Relaxed surfaces of SrPtO3 (Pnma)

Miller indices refer to the conventional cell with roughly a = 5.4 Å, b = 5.5 Å, c = 9.3 Å. A slab's termination, or an adsorbate's site, needn't be the most stable one. Unless it was free, the lattice is the bulk crystal's, which may come from another functional.

A (310) slab (72 O, 24 Pt and 24 Sr atoms), relaxed in r2SCAN with the first 44 atoms held:
120
Lattice="9.0762 0 0 0 17.4483 0 0 0 25.929" pbc="T T F"
O 5.328 1.178 11.072
Sr 3.761 7.046 11.224
Sr 5.315 15.755 11.18
O 3.749 4.174 11.333
O 6.075 8.501 11.534
Pt 6.8 12.952 11.492
O 7.54 17.411 11.472
O 1.537 2.965 11.751
O 3.002 11.503 11.814
Pt 2.262 15.962 11.794
O 8.287 7.292 11.953
Sr 8.299 4.42 12.061
Sr 0.777 13.159 12.105
O 0.79 10.288 12.214
Pt 6.814 1.617 12.373
O 6.075 6.076 12.353
O 7.54 14.614 12.416
O 3.002 9.079 12.632
O 1.537 0.168 12.695
Pt 2.276 4.627 12.675
O 5.328 13.405 12.834
Sr 5.315 10.534 12.942
Sr 3.761 1.824 12.987
O 3.749 16.401 13.095
O 7.54 12.19 13.234
O 6.075 3.279 13.297
Pt 6.8 7.731 13.254
O 1.537 15.192 13.513
O 3.002 6.282 13.576
Pt 2.262 10.741 13.556
O 8.287 2.07 13.715
Sr 8.299 16.647 13.824
Sr 0.777 7.938 13.868
O 0.79 5.067 13.976
O 6.075 0.855 14.115
Pt 6.814 13.844 14.135
O 7.54 9.393 14.178
O 3.002 3.857 14.395
Pt 2.276 16.854 14.437
O 1.537 12.395 14.457
O 5.328 8.184 14.596
Sr 5.315 5.312 14.705
Sr 3.761 14.051 14.749
O 3.749 11.18 14.857
O 7.166 11.894 6.976
O 4.584 9.411 7.284
O 1.477 16.245 7.725
O 2.914 13.841 8.011
Sr 3.888 0.374 8.112
O 5.824 1.802 8.331
Pt 5.685 8.271 8.307
Sr 8.138 15.499 8.544
Pt 3.234 9.214 8.594
O 8.279 0.362 8.669
O 3.152 4.916 8.737
Pt 6.994 12.162 8.676
Sr 0.495 6.125 8.91
O 5.919 16.575 8.948
O 7.559 7.806 8.957
O 0.643 3.516 9.128
O 1.816 10.611 9.084
Pt 2.264 15.152 9.054
O 2.988 2.172 9.297
O 5.381 6.579 9.279
Sr 5.479 3.919 9.462
Pt 6.738 0.81 9.67
Sr 3.851 12.291 9.661
O 1.889 8.211 9.776
O 6.173 13.709 9.753
O 7.594 5.181 9.877
Pt 2.265 3.83 9.974
O 2.906 16.767 10.091
O 8.271 12.485 10.227
Sr 0.793 1.089 10.3
O 0.814 15.57 10.424
Sr 8.172 9.71 10.485
O 6.126 11.347 10.499
Pt 6.841 6.84 10.595
O 7.512 2.427 10.688
Pt 2.263 9.842 10.855
O 3.013 14.316 10.857
O 1.542 5.477 11
O 7.534 6.881 14.929
Pt 6.813 2.516 15.074
O 6.063 15.49 15.072
O 1.564 9.931 15.241
Pt 2.235 5.518 15.334
O 2.95 1.011 15.43
Sr 0.904 2.649 15.444
O 8.262 14.237 15.505
Sr 8.283 11.269 15.629
O 0.806 17.322 15.702
O 6.17 13.04 15.838
Pt 6.811 8.529 15.955
O 1.482 7.177 16.052
O 7.187 4.147 16.153
O 2.903 16.098 16.176
Sr 5.226 0.067 16.268
Pt 2.339 11.548 16.259
Sr 3.597 8.439 16.467
O 6.088 10.186 16.632
O 3.695 5.779 16.65
O 7.261 1.747 16.845
O 8.434 8.843 16.801
Pt 6.812 14.655 16.875
O 1.517 4.552 16.972
Sr 8.581 6.234 17.019
O 3.157 13.231 16.981
O 5.925 7.442 17.192
Pt 2.082 0.196 17.253
Pt 5.842 3.144 17.335
O 0.797 11.996 17.26
Sr 0.939 14.308 17.385
Pt 3.391 4.087 17.622
O 3.252 10.556 17.598
Sr 5.188 11.984 17.817
O 6.162 15.966 17.918
O 7.599 13.561 18.204
O 4.492 2.947 18.645
O 1.91 0.464 18.953
